Relaxed crystal structures

Fe3S (P4/nmm), relaxed in r2SCAN:
{"group": "P4/nmm", "origin": 1, "cell": {"a": 3.497, "c": 9.703}, "sites": [["Fe", "4f", 0, 0, 0.2056], ["Fe", "2c", 0, 0.5, 0.0027], ["S", "2c", 0, 0.5, 0.3601]]}

Fe3N (I41/amd), relaxed in r2SCAN:
{"group": "I4_1/amd", "origin": 2, "cell": {"a": 5.937, "c": 10.321}, "sites": [["Fe", "8e", 0, 0.25, 0.2615], ["Fe", "16g", 0.2244, 0.4744, 0.875], ["N", "8c", 0, 0, 0]]}
